Relaxed structures from a DFT study of the etch step CH2F2(g) → CH2F (on 1 O) + F (on 1 Zr) (CH2F2 breaking its C-F bond) on bare monoclinic ZrO2(-111)

They can include metastable forms, forms that only their symmetry keeps from distorting, and reference structures, such as a clean host or a free molecule. Many lattices were held, and may come from another functional. Learned potentials proposed many of the starting structures, and made any amorphous part.

A slab (1 C, 2 F, 2 H, 72 O and 36 Zr atoms), relaxed in r2SCAN+rVV10 with the first 36 atoms held:
113
Lattice="11.9703 0 0 -4.9808 11.1149 0 0 0 25" pbc="T T F"
O 8.003 3.232 6
O 2.352 6.937 6
O -3.298 10.642 6
O 10.682 0.442 6.446
O 5.031 4.147 6.446
O -0.619 7.852 6.446
O 4.436 0.532 6.537
O -1.214 4.237 6.537
O 5.106 7.942 6.537
O 8.232 0.659 6.927
Zr 9.528 2.347 6.899
O 2.582 4.364 6.927
Zr 3.877 6.052 6.899
O -3.069 8.069 6.927
Zr -1.773 9.757 6.899
O 1.8 2.027 7.142
O 8.12 5.732 7.142
O 2.47 9.437 7.142
Zr 3.832 2.599 7.155
Zr -1.819 6.304 7.155
Zr 4.501 10.009 7.155
Zr 6.307 0.128 7.431
Zr 0.589 0.353 7.428
Zr 0.657 3.833 7.431
Zr 6.909 4.058 7.428
Zr 6.976 7.538 7.431
Zr 1.258 7.763 7.428
O 5.876 2.143 7.948
O 0.226 5.848 7.948
O 6.546 9.553 7.948
O -0.562 2.257 8.149
O 5.758 5.962 8.149
O 0.108 9.667 8.149
O 8.593 3.098 8.498
O 2.943 6.803 8.498
O -2.708 10.508 8.498
O 3.771 2.951 9.141
O -1.88 6.65 9.137
O 4.442 10.351 9.143
O 6.693 0.21 9.514
O 1.039 3.916 9.514
O 7.358 7.626 9.512
O 0.244 0.3 9.736
O 6.561 4.004 9.737
O 0.913 7.712 9.735
Zr 5.539 2.067 10.048
Zr -0.105 5.774 10.055
Zr 6.21 9.476 10.053
O 4.256 0.47 10.222
O -1.391 4.174 10.245
O 4.923 7.879 10.232
Zr -0.277 2.283 10.291
Zr 6.042 5.992 10.292
Zr 0.394 9.697 10.294
Zr 8.614 3.6 10.517
Zr 2.962 7.3 10.525
Zr -2.684 11.017 10.517
O 9.728 1.717 10.577
O 4.089 5.423 10.599
O -1.569 9.141 10.589
Zr 8.45 0.119 10.763
Zr 2.79 3.834 10.768
Zr -2.854 7.54 10.756
O 1.781 1.894 11.078
O 8.1 5.592 11.072
O 2.448 9.29 11.084
O 7.296 1.973 11.301
O 1.65 5.684 11.301
O -4.003 9.391 11.304
O -1.085 6.697 11.643
O 4.563 2.95 11.664
O 5.248 10.372 11.673
O -0.29 2.676 12.33
O 6.066 6.475 12.32
O 0.4 10.16 12.328
O 8.899 3.631 12.662
O 3.228 7.324 12.685
O -2.41 11.061 12.667
O 8.11 0.035 12.864
O 2.45 3.747 12.872
O -3.185 7.452 12.862
Zr 1.429 1.826 13.387
Zr 7.684 2.05 13.383
Zr 7.751 5.536 13.388
Zr 2.026 5.761 13.428
Zr 2.094 9.23 13.395
Zr -3.614 9.474 13.388
Zr 4.518 3.29 13.643
Zr -1.15 6.98 13.634
O 6.553 3.853 13.691
O 0.04 5.198 13.654
O 0.882 7.547 13.739
Zr 5.18 10.697 13.662
O 0.232 0.154 13.756
O 5.752 1.516 13.863
Zr -1.202 3.538 13.892
Zr 5.136 7.238 13.914
O 6.422 8.929 13.855
Zr -0.523 10.947 13.923
O 3.962 5.324 14.241
O 9.546 1.644 14.289
O -1.755 9.078 14.281
O 3.304 1.756 14.394
O -2.343 5.446 14.386
O 3.979 9.15 14.366
O 0.362 2.727 14.824
O 6.667 6.372 14.818
O 1.007 10.074 14.821
F 1.689 5.59 15.834
H 2.465 3.728 16.063
C 2.005 4.505 16.675
H 1.071 4.198 17.145
F 2.871 4.975 17.59

A slab (1 C, 2 F, 2 H, 72 O and 36 Zr atoms), relaxed in r2SCAN+rVV10 with the first 36 atoms held:
113
Lattice="11.9703 0 0 -4.9808 11.1149 0 0 0 25" pbc="T T F"
O 8.003 3.232 6
O 2.352 6.937 6
O -3.298 10.642 6
O 10.682 0.442 6.446
O 5.031 4.147 6.446
O -0.619 7.852 6.446
O 4.436 0.532 6.537
O -1.214 4.237 6.537
O 5.106 7.942 6.537
O 8.232 0.659 6.927
Zr 9.528 2.347 6.899
O 2.582 4.364 6.927
Zr 3.877 6.052 6.899
O -3.069 8.069 6.927
Zr -1.773 9.757 6.899
O 1.8 2.027 7.142
O 8.12 5.732 7.142
O 2.47 9.437 7.142
Zr 3.832 2.599 7.155
Zr -1.819 6.304 7.155
Zr 4.501 10.009 7.155
Zr 6.307 0.128 7.431
Zr 0.589 0.353 7.428
Zr 0.657 3.833 7.431
Zr 6.909 4.058 7.428
Zr 6.976 7.538 7.431
Zr 1.258 7.763 7.428
O 5.876 2.143 7.948
O 0.226 5.848 7.948
O 6.546 9.553 7.948
O -0.562 2.257 8.149
O 5.758 5.962 8.149
O 0.108 9.667 8.149
O 8.593 3.098 8.498
O 2.943 6.803 8.498
O -2.708 10.508 8.498
O 3.77 2.969 9.142
O -1.881 6.657 9.129
O 4.447 10.364 9.145
O 6.699 0.212 9.517
O 1.04 3.897 9.513
O 7.358 7.631 9.507
O 0.252 0.311 9.736
O 6.561 4.007 9.734
O 0.914 7.722 9.739
Zr 5.53 2.077 10.05
Zr -0.085 5.772 10.057
Zr 6.204 9.472 10.054
O 4.252 0.472 10.187
O -1.386 4.168 10.25
O 4.914 7.885 10.222
Zr -0.283 2.291 10.297
Zr 6.048 6.007 10.289
Zr 0.403 9.704 10.296
Zr 8.608 3.604 10.501
Zr 2.947 7.284 10.549
Zr -2.674 11.004 10.488
O 9.731 1.721 10.583
O 4.108 5.43 10.613
O -1.558 9.145 10.601
Zr -2.852 7.538 10.744
Zr 8.452 0.123 10.765
Zr 2.794 3.875 10.782
O 1.792 1.892 11.089
O 8.102 5.593 11.061
O 2.461 9.289 11.093
O 7.297 1.98 11.305
O 1.653 5.679 11.265
O -3.997 9.397 11.297
O -1.113 6.67 11.62
O 4.552 2.937 11.67
O 5.26 10.377 11.68
O 6.107 6.565 12.297
O 0.439 10.249 12.313
O -0.264 2.666 12.374
O 8.941 3.632 12.638
O -2.385 11.076 12.636
O 3.234 7.317 12.723
O 8.135 0.051 12.871
O 2.445 3.753 12.897
O -3.168 7.469 12.857
Zr 1.547 1.763 13.255
Zr 7.682 2.048 13.387
Zr 7.747 5.568 13.375
Zr 2.118 9.223 13.371
Zr -3.604 9.481 13.383
O 0.832 7.589 13.548
O 6.581 3.866 13.598
O 0.008 5.172 13.629
Zr 2.035 5.759 13.589
Zr -1.134 6.988 13.603
O 0.269 0.198 13.721
Zr 4.539 3.315 13.651
Zr 5.207 10.715 13.665
Zr -1.289 3.592 13.82
Zr 5.141 7.251 13.904
O 6.452 8.967 13.887
Zr -0.487 10.94 13.939
O 5.788 1.54 13.959
O 4.123 5.3 14.136
O 9.566 1.696 14.297
O -1.738 9.102 14.257
O 4.008 9.168 14.344
O 3.299 1.734 14.373
O -2.358 5.431 14.366
O 6.693 6.388 14.805
O 1.026 10.044 14.814
O 0.416 2.736 14.908
F 1.875 5.865 15.528
C 0.754 2.692 16.24
H 1.81 2.943 16.389
F 0.579 1.392 16.72
H 0.106 3.341 16.841

A slab (1 C, 2 F, 2 H, 72 O and 36 Zr atoms), relaxed in r2SCAN+rVV10 with the first 36 atoms held:
113
Lattice="11.9703 0 0 -4.9808 11.1149 0 0 0 25" pbc="T T F"
O 8.003 3.232 6
O 2.352 6.937 6
O -3.298 10.642 6
O 10.682 0.442 6.446
O 5.031 4.147 6.446
O -0.619 7.852 6.446
O 4.436 0.532 6.537
O -1.214 4.237 6.537
O 5.106 7.942 6.537
O 8.232 0.659 6.927
Zr 9.528 2.347 6.899
O 2.582 4.364 6.927
Zr 3.877 6.052 6.899
O -3.069 8.069 6.927
Zr -1.773 9.757 6.899
O 1.8 2.027 7.142
O 8.12 5.732 7.142
O 2.47 9.437 7.142
Zr 3.832 2.599 7.155
Zr -1.819 6.304 7.155
Zr 4.501 10.009 7.155
Zr 6.307 0.128 7.431
Zr 0.589 0.353 7.428
Zr 0.657 3.833 7.431
Zr 6.909 4.058 7.428
Zr 6.976 7.538 7.431
Zr 1.258 7.763 7.428
O 5.876 2.143 7.948
O 0.226 5.848 7.948
O 6.546 9.553 7.948
O -0.562 2.257 8.149
O 5.758 5.962 8.149
O 0.108 9.667 8.149
O 8.593 3.098 8.498
O 2.943 6.803 8.498
O -2.708 10.508 8.498
O 3.773 2.958 9.139
O -1.874 6.658 9.14
O 4.447 10.373 9.14
O 6.694 0.216 9.515
O 1.042 3.921 9.513
O 7.363 7.625 9.511
O 0.243 0.303 9.739
O 6.561 4.007 9.738
O 0.913 7.712 9.74
Zr 6.21 9.48 10.05
Zr 5.539 2.072 10.06
Zr -0.107 5.771 10.052
O 4.253 0.469 10.209
O -1.401 4.176 10.209
O 4.917 7.884 10.189
Zr -0.275 2.293 10.291
Zr 6.037 5.997 10.285
Zr 0.397 9.702 10.29
Zr 8.613 3.597 10.519
Zr 2.967 7.316 10.518
Zr -2.683 11.017 10.519
O 9.744 1.722 10.608
O 4.09 5.432 10.614
O -1.563 9.131 10.596
Zr 8.448 0.13 10.766
Zr 2.801 3.826 10.767
Zr -2.848 7.542 10.753
O 1.778 1.892 11.077
O 8.097 5.593 11.071
O 2.453 9.306 11.073
O 7.304 1.981 11.302
O 1.647 5.682 11.304
O -4.005 9.387 11.299
O 4.544 2.938 11.665
O -1.083 6.649 11.673
O 5.232 10.347 11.676
O -0.246 2.807 12.314
O 6.081 6.553 12.299
O 0.407 10.175 12.314
O 8.904 3.645 12.672
O 3.255 7.355 12.659
O -2.396 11.045 12.657
O 8.11 0.06 12.869
O 2.469 3.758 12.879
O -3.183 7.46 12.855
Zr 7.765 5.547 13.331
Zr 1.434 1.838 13.382
Zr 7.679 2.076 13.407
Zr 2.035 5.779 13.383
Zr 2.104 9.257 13.384
Zr -3.614 9.471 13.381
O 6.515 3.894 13.557
O 0.225 0.164 13.655
Zr 4.498 3.296 13.672
Zr -1.14 7.003 13.657
O 0.895 7.579 13.683
Zr 5.182 10.716 13.657
O 5.742 1.524 13.798
Zr -1.184 3.547 13.913
O 0.107 5.244 13.901
Zr 5.134 7.263 13.902
O 6.441 8.945 13.928
Zr -0.521 10.965 13.903
O 9.587 1.648 14.257
O 3.902 5.393 14.283
O -1.751 9.064 14.283
O 3.303 1.731 14.369
O -2.351 5.456 14.367
O 3.984 9.16 14.364
O 0.34 2.661 14.815
O 6.656 6.332 14.806
O 1.012 10.095 14.812
F 7.433 2.784 15.94
H 6.657 4.661 16.043
F 5.248 3.219 16.065
C 6.498 3.663 16.463
H 6.541 3.57 17.547

A slab (1 C, 2 F, 2 H, 72 O and 36 Zr atoms), relaxed in r2SCAN+rVV10 with the first 36 atoms held:
113
Lattice="11.9703 0 0 -4.9808 11.1149 0 0 0 25" pbc="T T F"
O 8.003 3.232 6
O 2.352 6.937 6
O -3.298 10.642 6
O 10.682 0.442 6.446
O 5.031 4.147 6.446
O -0.619 7.852 6.446
O 4.436 0.532 6.537
O -1.214 4.237 6.537
O 5.106 7.942 6.537
O 8.232 0.659 6.927
Zr 9.528 2.347 6.899
O 2.582 4.364 6.927
Zr 3.877 6.052 6.899
O -3.069 8.069 6.927
Zr -1.773 9.757 6.899
O 1.8 2.027 7.142
O 8.12 5.732 7.142
O 2.47 9.437 7.142
Zr 3.832 2.599 7.155
Zr -1.819 6.304 7.155
Zr 4.501 10.009 7.155
Zr 6.307 0.128 7.431
Zr 0.589 0.353 7.428
Zr 0.657 3.833 7.431
Zr 6.909 4.058 7.428
Zr 6.976 7.538 7.431
Zr 1.258 7.763 7.428
O 5.876 2.143 7.948
O 0.226 5.848 7.948
O 6.546 9.553 7.948
O -0.562 2.257 8.149
O 5.758 5.962 8.149
O 0.108 9.667 8.149
O 8.593 3.098 8.498
O 2.943 6.803 8.498
O -2.708 10.508 8.498
O 3.772 2.956 9.145
O -1.875 6.656 9.141
O 4.447 10.367 9.139
O 6.69 0.217 9.513
O 1.046 3.92 9.516
O 7.362 7.623 9.511
O 0.244 0.303 9.74
O 6.561 4.008 9.736
O 0.911 7.709 9.74
Zr 6.212 9.478 10.05
Zr 5.533 2.074 10.061
Zr -0.105 5.771 10.052
O 4.251 0.471 10.213
O -1.399 4.176 10.205
O 4.919 7.884 10.204
Zr -0.275 2.293 10.291
Zr 6.038 5.995 10.288
Zr 0.395 9.702 10.289
Zr 8.616 3.606 10.515
Zr 2.965 7.312 10.517
Zr -2.684 11.014 10.521
O 9.74 1.723 10.606
O 4.086 5.431 10.604
O -1.563 9.129 10.598
Zr 8.449 0.126 10.756
Zr 2.808 3.824 10.781
Zr -2.851 7.535 10.758
O 1.779 1.892 11.084
O 8.094 5.595 11.076
O 2.449 9.305 11.065
O 7.3 1.981 11.295
O 1.648 5.677 11.308
O -4.006 9.382 11.297
O 4.57 2.952 11.688
O -1.087 6.645 11.673
O 5.234 10.352 11.671
O -0.258 2.799 12.314
O 6.064 6.504 12.312
O 0.409 10.188 12.313
O 8.896 3.648 12.659
O 3.245 7.359 12.656
O -2.405 11.036 12.654
O 8.113 0.05 12.858
O 2.471 3.756 12.893
O -3.189 7.457 12.861
Zr 1.427 1.836 13.382
Zr 7.678 2.067 13.374
Zr 7.75 5.542 13.369
Zr 2.031 5.778 13.387
Zr 2.098 9.255 13.38
Zr -3.619 9.47 13.38
O 0.218 0.164 13.666
Zr 4.502 3.287 13.715
O 6.547 3.87 13.7
Zr -1.146 7.001 13.658
O 0.887 7.575 13.674
Zr 5.176 10.713 13.653
O 5.753 1.521 13.853
Zr -1.191 3.551 13.913
O 0.101 5.241 13.895
Zr 5.117 7.268 13.898
O 6.425 8.947 13.89
Zr -0.525 10.955 13.909
O 9.546 1.664 14.278
O 3.907 5.406 14.276
O -1.752 9.064 14.282
O 3.297 1.711 14.353
O -2.353 5.454 14.371
O 3.978 9.162 14.364
O 0.328 2.661 14.813
O 6.65 6.374 14.815
O 1.007 10.079 14.812
F 4.843 3.319 16.099
H 5.926 5.034 16.197
C 5.356 4.387 16.87
F 4.297 5.046 17.378
H 5.917 3.918 17.68

A slab (1 C, 2 F, 2 H, 72 O and 36 Zr atoms), relaxed in r2SCAN+rVV10 with the first 36 atoms held:
113
Lattice="11.9703 0 0 -4.9808 11.1149 0 0 0 25" pbc="T T F"
O 8.003 3.232 6
O 2.352 6.937 6
O -3.298 10.642 6
O 10.682 0.442 6.446
O 5.031 4.147 6.446
O -0.619 7.852 6.446
O 4.436 0.532 6.537
O -1.214 4.237 6.537
O 5.106 7.942 6.537
O 8.232 0.659 6.927
Zr 9.528 2.347 6.899
O 2.582 4.364 6.927
Zr 3.877 6.052 6.899
O -3.069 8.069 6.927
Zr -1.773 9.757 6.899
O 1.8 2.027 7.142
O 8.12 5.732 7.142
O 2.47 9.437 7.142
Zr 3.832 2.599 7.155
Zr -1.819 6.304 7.155
Zr 4.501 10.009 7.155
Zr 6.307 0.128 7.431
Zr 0.589 0.353 7.428
Zr 0.657 3.833 7.431
Zr 6.909 4.058 7.428
Zr 6.976 7.538 7.431
Zr 1.258 7.763 7.428
O 5.876 2.143 7.948
O 0.226 5.848 7.948
O 6.546 9.553 7.948
O -0.562 2.257 8.149
O 5.758 5.962 8.149
O 0.108 9.667 8.149
O 8.593 3.098 8.498
O 2.943 6.803 8.498
O -2.708 10.508 8.498
O 3.772 2.956 9.145
O -1.875 6.656 9.14
O 4.447 10.368 9.139
O 6.69 0.217 9.513
O 1.046 3.92 9.516
O 7.362 7.624 9.511
O 0.244 0.304 9.74
O 6.562 4.009 9.736
O 0.911 7.709 9.741
Zr 6.212 9.478 10.05
Zr 5.532 2.075 10.061
Zr -0.105 5.77 10.052
O 4.25 0.471 10.212
O -1.4 4.177 10.204
O 4.919 7.884 10.204
Zr -0.275 2.293 10.291
Zr 6.037 5.996 10.288
Zr 0.395 9.702 10.289
Zr 8.616 3.607 10.515
Zr 2.965 7.312 10.517
Zr -2.684 11.015 10.521
O 9.74 1.724 10.606
O 4.086 5.431 10.604
O -1.563 9.129 10.599
Zr 8.449 0.127 10.756
Zr 2.808 3.825 10.781
Zr -2.85 7.535 10.757
O 1.778 1.892 11.084
O 8.094 5.596 11.076
O 2.449 9.305 11.066
O 7.299 1.981 11.295
O 1.648 5.677 11.309
O -4.006 9.382 11.297
O 4.569 2.953 11.688
O -1.087 6.645 11.673
O 5.234 10.353 11.67
O -0.258 2.802 12.313
O 6.064 6.505 12.312
O 0.409 10.19 12.313
O 8.895 3.648 12.658
O 3.246 7.359 12.655
O -2.404 11.037 12.653
O 8.114 0.051 12.858
O 2.471 3.757 12.893
O -3.188 7.458 12.861
Zr 1.427 1.837 13.382
Zr 7.678 2.068 13.374
Zr 7.751 5.544 13.368
Zr 2.031 5.779 13.387
Zr 2.098 9.256 13.379
Zr -3.618 9.47 13.38
O 0.218 0.164 13.665
Zr 4.502 3.288 13.716
O 6.547 3.871 13.7
Zr -1.145 7.001 13.658
O 0.888 7.577 13.673
Zr 5.177 10.713 13.653
O 5.752 1.522 13.853
Zr -1.192 3.551 13.912
O 0.102 5.242 13.897
Zr 5.117 7.268 13.898
O 6.425 8.948 13.889
Zr -0.525 10.956 13.909
O 9.546 1.666 14.278
O 3.906 5.407 14.277
O -1.751 9.065 14.282
O 3.296 1.712 14.353
O -2.353 5.454 14.37
O 3.978 9.163 14.362
O 0.327 2.661 14.811
O 6.652 6.376 14.814
O 1.008 10.079 14.811
F 4.844 3.32 16.097
H 5.961 5.015 16.179
C 5.403 4.369 16.863
F 4.372 5.04 17.411
H 5.98 3.879 17.648
